Relaxed crystal structures

Na2CdGeSe4 (I-4), relaxed in HSEsol:
{"group": "I-4", "cell": {"a": 6.672, "c": 10.056}, "sites": [["Na", "2a", 0, 0, 0], ["Na", "2c", 0, 0.5, 0.25], ["Cd", "2b", 0, 0, 0.5], ["Ge", "2d", 0, 0.5, 0.75], ["Se", "8g", 0.1994, 0.2775, 0.6277]]}

CdGeP2 (I-42d), relaxed in HSEsol:
{"group": "I-42d", "cell": {"a": 5.701, "c": 10.768}, "sites": [["Cd", "4a", 0, 0, 0], ["Ge", "4b", 0, 0, 0.5], ["P", "8d", 0.2826, 0.25, 0.125]]}

CdSiP2 (I-42d), relaxed in HSEsol:
{"group": "I-42d", "cell": {"a": 5.638, "c": 10.447}, "sites": [["Cd", "4a", 0, 0, 0], ["Si", "4b", 0, 0, 0.5], ["P", "8d", 0.2944, 0.25, 0.125]]}

CdSiN2 (I-42d), relaxed in HSEsol:
{"group": "I-42d", "cell": {"a": 4.746, "c": 8.16}, "sites": [["Cd", "4a", 0, 0, 0], ["Si", "4b", 0, 0, 0.5], ["N", "8d", 0.3395, 0.25, 0.125]]}

CdCN2 (R-3m), relaxed in HSEsol:
{"group": "R-3m", "cell": {"a": 3.516, "c": 14.435}, "sites": [["Cd", "3a", 0, 0, 0], ["C", "3b", 0, 0, 0.5], ["N", "6c", 0, 0, 0.4154]]}

CdBePN3 (Cc), relaxed in HSEsol:
{"group": "Cc", "cell": {"a": 9.198, "b": 5.3, "c": 4.774, "beta": 89.67}, "sites": [["Cd", "4a", 0, 0.3284, 0.99], ["P", "4a", 0.1777, 0.8391, -0.0069], ["Be", "4a", 0.8311, 0.8548, 0.0125], ["N", "4a", 0.2082, 0.8779, 0.3416], ["N", "4a", 0.7952, 0.8561, 0.3689], ["N", "4a", 0.0111, 0.2488, 0.4496]]}

CdZnPN3 (Cc), relaxed in HSEsol:
{"group": "Cc", "cell": {"a": 9.635, "b": 5.635, "c": 4.965, "beta": 89.94}, "sites": [["Cd", "4a", 0, 0.3356, 0], ["P", "4a", 0.1678, 0.8451, 0.0026], ["Zn", "4a", 0.8253, 0.8451, 1.0145], ["N", "4a", 0.1822, 0.8926, 0.3415], ["N", "4a", 0.7957, 0.8189, 0.4119], ["N", "4a", 0.0184, 0.2731, 0.4447]]}

CdZnPN3 (P21), relaxed in HSEsol:
{"group": "P2_1", "cell": {"a": 5.643, "b": 4.963, "c": 5.587, "beta": 120.58}, "sites": [["Cd", "2a", 0.0122, 0.997, 0.329], ["Zn", "2a", 0.6714, 0.009, 0.6771], ["P", "2a", 0.3501, -0.0013, 0.01], ["N", "2a", 0.4074, 0.3382, 0.0272], ["N", "2a", 0.3761, 0.9051, 0.2974], ["N", "2a", 0.0511, 0.9425, 0.7412]]}

CdAlSiN3 (Cc), relaxed in HSEsol:
{"group": "Cc", "cell": {"a": 9.597, "b": 5.527, "c": 5.024, "beta": 90.14}, "sites": [["Cd", "4a", 0, 0.3303, 0.995], ["Si", "4a", 0.1703, 0.8419, 0.0023], ["Al", "4a", 0.8276, 0.8396, 0.0079], ["N", "4a", 0.1946, 0.8733, 0.3509], ["N", "4a", 0.7976, 0.848, 0.3771], ["N", "4a", 0.0065, 0.2683, 0.439]]}

CdGaSiN3 (Cc), relaxed in HSEsol:
{"group": "Cc", "cell": {"a": 9.647, "b": 5.584, "c": 5.087, "beta": 89.98}, "sites": [["Cd", "4a", 0, 0.3317, 0.995], ["Si", "4a", 0.168, 0.8435, 0.0005], ["Ga", "4a", 0.8264, 0.8385, 0.0065], ["N", "4a", 0.1896, 0.8767, 0.345], ["N", "4a", 0.7985, 0.8406, 0.382], ["N", "4a", 0.0081, 0.2748, 0.4316]]}

CdGa2SiN4 (I-4), relaxed in HSEsol:
{"group": "I-4", "cell": {"a": 4.478, "c": 9.041}, "sites": [["Ga", "2a", 0, 0, 0], ["Ga", "2c", 0, 0.5, 0.25], ["Cd", "2b", 0, 0, 0.5], ["Si", "2d", 0, 0.5, 0.75], ["N", "8g", 0.2544, 0.294, 0.6425]]}

ZnGa2SiN4 (I-4), relaxed in HSEsol:
{"group": "I-4", "cell": {"a": 4.38, "c": 8.81}, "sites": [["Ga", "2a", 0, 0, 0], ["Ga", "2c", 0, 0.5, 0.25], ["Zn", "2b", 0, 0, 0.5], ["Si", "2d", 0, 0.5, 0.75], ["N", "8g", 0.2393, 0.2773, 0.6357]]}

MgCdPN3 (Cc), relaxed in HSEsol:
{"group": "Cc", "cell": {"a": 9.827, "b": 5.731, "c": 4.883, "beta": 90.12}, "sites": [["Cd", "4a", 0, 0.3347, 0], ["P", "4a", 0.1681, 0.8439, 0.0127], ["Mg", "4a", 0.8257, 0.8382, 1.0082], ["N", "4a", 0.179, 0.8968, 0.3545], ["N", "4a", 0.7957, 0.8159, 0.4301], ["N", "4a", 0.0219, 0.2759, 0.456]]}

MgCdPN3 (P21), relaxed in HSEsol:
{"group": "P2_1", "cell": {"a": 5.731, "b": 4.89, "c": 5.694, "beta": 120.48}, "sites": [["Cd", "2a", 0.0095, 0.997, 0.3306], ["Mg", "2a", 0.6705, 0.003, 0.6784], ["P", "2a", 0.3487, 0.0079, 0.0083], ["N", "2a", 0.4066, 0.3501, 0.0196], ["N", "2a", 0.3684, 0.922, 0.2898], ["N", "2a", 0.0553, 0.9528, 0.7416]]}

CdAlGeN3 (Cc), relaxed in r2SCAN:
{"group": "Cc", "cell": {"a": 9.849, "b": 5.683, "c": 5.198, "beta": 90.23}, "sites": [["Cd", "4a", 0, 0.3321, 0.995], ["Ge", "4a", 0.1721, 0.8382, 0.0016], ["Al", "4a", 0.8311, 0.8428, 0.0078], ["N", "4a", 0.1963, 0.859, 0.3623], ["N", "4a", 0.8054, 0.8553, 0.3671], ["N", "4a", 0.0023, 0.2754, 0.4302]]}

CdAlGeN3 (Cc), relaxed in HSEsol:
{"group": "Cc", "cell": {"a": 9.771, "b": 5.634, "c": 5.162, "beta": 90.23}, "sites": [["Cd", "4a", 0, 0.3315, 0.995], ["Ge", "4a", 0.1717, 0.8379, 0.0008], ["Al", "4a", 0.8314, 0.842, 0.0065], ["N", "4a", 0.1947, 0.8588, 0.3617], ["N", "4a", 0.8064, 0.8537, 0.3674], ["N", "4a", 0.0026, 0.2783, 0.4274]]}

CdAlGeN3 (P21), relaxed in HSEsol:
{"group": "P2_1", "cell": {"a": 5.638, "b": 5.162, "c": 5.645, "beta": 120.15}, "sites": [["Cd", "2a", 0.3349, 0.995, 0.0083], ["Ge", "2a", 0.0117, 0.0007, 0.3422], ["Al", "2a", 0.669, 0.0058, 0.6617], ["N", "2a", 0.0476, 0.362, 0.3863], ["N", "2a", 0.6653, 0.3659, 0.6096], ["N", "2a", 0.2771, 0.4275, 0.9946]]}

CdAlGeN3 (Cc), relaxed in HSEsol:
{"group": "Cc", "cell": {"a": 5.559, "b": 9.828, "c": 5.424, "beta": 106.62}, "sites": [["Cd", "4a", 0, 0.9159, 0], ["Al", "4a", -0.0038, 0.2552, -0.0142], ["Ge", "4a", 0.0068, 0.5849, -0.0061], ["N", "4a", 0.4178, 0.9217, 0.1307], ["N", "4a", 0.3506, 0.223, 0.1223], ["N", "4a", 0.3425, 0.6092, 0.0855]]}
